Relaxed surfaces of SeBe2Te (R3m)

Miller indices refer to the conventional cell with roughly a = 3.8 Å, c = 18.7 Å. A slab's termination, or an adsorbate's site, needn't be the most stable one. Unless it was free, the lattice is the bulk crystal's, which may come from another functional.

A (11-20) slab (14 Be, 7 Se and 7 Te atoms), relaxed in r2SCAN+rVV10:
28
Lattice="6.6257 0 0 -2.2098 6.2483 0 0 0 25.7394" pbc="T T F"
Te 2.223 3.169 6.817
Se 4.412 6.235 7.226
Be 1.894 0.944 7.505
Be 4.248 4.112 7.703
Be 1.094 3.819 8.899
Te 1.176 6.212 9.009
Be 5.679 0.784 9.086
Se -1.026 3.092 9.114
Te 2.268 3.099 10.912
Be 2.166 0.705 10.952
Be 4.586 3.915 11.006
Se -2.146 6.222 10.994
Be 5.688 0.782 12.87
Se -1.031 3.092 12.87
Be 1.073 3.836 12.87
Te 1.171 6.222 12.87
Be 4.586 3.915 14.734
Se -2.146 6.222 14.745
Be 2.166 0.705 14.788
Te 2.268 3.099 14.827
Se -1.026 3.092 16.625
Be 5.679 0.784 16.653
Te 1.176 6.212 16.731
Be 1.094 3.819 16.84
Be 4.248 4.112 18.036
Be 1.894 0.944 18.235
Se 4.412 6.235 18.513
Te 2.223 3.169 18.923

A (01-18) slab (14 Be, 7 Se and 7 Te atoms), relaxed in r2SCAN+rVV10 with the first 12 atoms held:
28
Lattice="3.8265 0 0 0 10.8217 0 0 0 25.9164" pbc="T T F"
Se 1.913 2.714 11.049
Be 0 6.706 10.956
Be 0 1.422 11.135
Te 1.913 8.126 11.05
Be 1.913 4 12.868
Se 0 0.008 12.962
Te 0 5.42 12.963
Be 1.913 9.538 13.048
Be 0 1.294 14.781
Te 1.913 2.714 14.876
Se 1.913 8.124 14.874
Be 0 6.832 14.961
Te 1.913 3.019 6.963
Se 1.913 7.956 7.262
Be 0 1.827 7.548
Be 0 7.01 7.819
Be 1.913 9.385 8.966
Te 0 0.031 9.064
Be 1.913 4.083 9.189
Se 0 5.336 9.221
Se 0 5.429 16.729
Be 1.913 4.174 16.848
Be 1.913 9.321 16.82
Te 0 10.784 16.83
Be 0 1.918 18.213
Be 0 6.947 18.25
Se 1.913 2.916 18.68
Te 1.913 8.071 18.949

A (11-20) slab (20 Be, 10 Se and 10 Te atoms), relaxed in r2SCAN+rVV10 with the first 16 atoms held:
40
Lattice="6.6257 0 0 -2.2098 6.2483 0 0 0 31.4791" pbc="T T F"
Te 3.332 0.007 12.87
Be 5.638 0.822 12.87
Se -1.088 3.13 12.87
Be 1.013 3.873 12.87
Se 0.017 0.006 14.783
Be 2.118 0.749 14.783
Te 2.227 3.131 14.783
Be 4.533 3.946 14.783
Te 3.332 0.007 16.696
Be 5.638 0.822 16.696
Se -1.088 3.13 16.696
Be 1.013 3.873 16.696
Se 0.017 0.006 18.609
Be 2.118 0.749 18.609
Te 2.227 3.131 18.609
Be 4.533 3.946 18.609
Te 2.168 3.206 6.81
Se 6.567 0.024 7.233
Be 1.839 0.982 7.506
Be 4.189 4.148 7.708
Be 1.04 3.856 8.894
Te 3.333 0.001 9.01
Be 5.624 0.823 9.092
Se -1.081 3.13 9.118
Te 2.21 3.139 10.907
Se 0.013 0.011 11.002
Be 2.115 0.745 10.953
Be 4.524 3.956 11.005
Be 5.629 0.832 20.474
Se -1.092 3.135 20.477
Be 1.01 3.869 20.526
Te 3.315 0.015 20.572
Se 0.024 0.006 22.361
Be 4.519 3.947 22.387
Te 2.228 3.125 22.469
Be 2.145 0.731 22.585
Be 5.294 1.024 23.771
Be 0.734 4.106 23.973
Se 5.462 3.148 24.246
Te 3.273 0.082 24.669
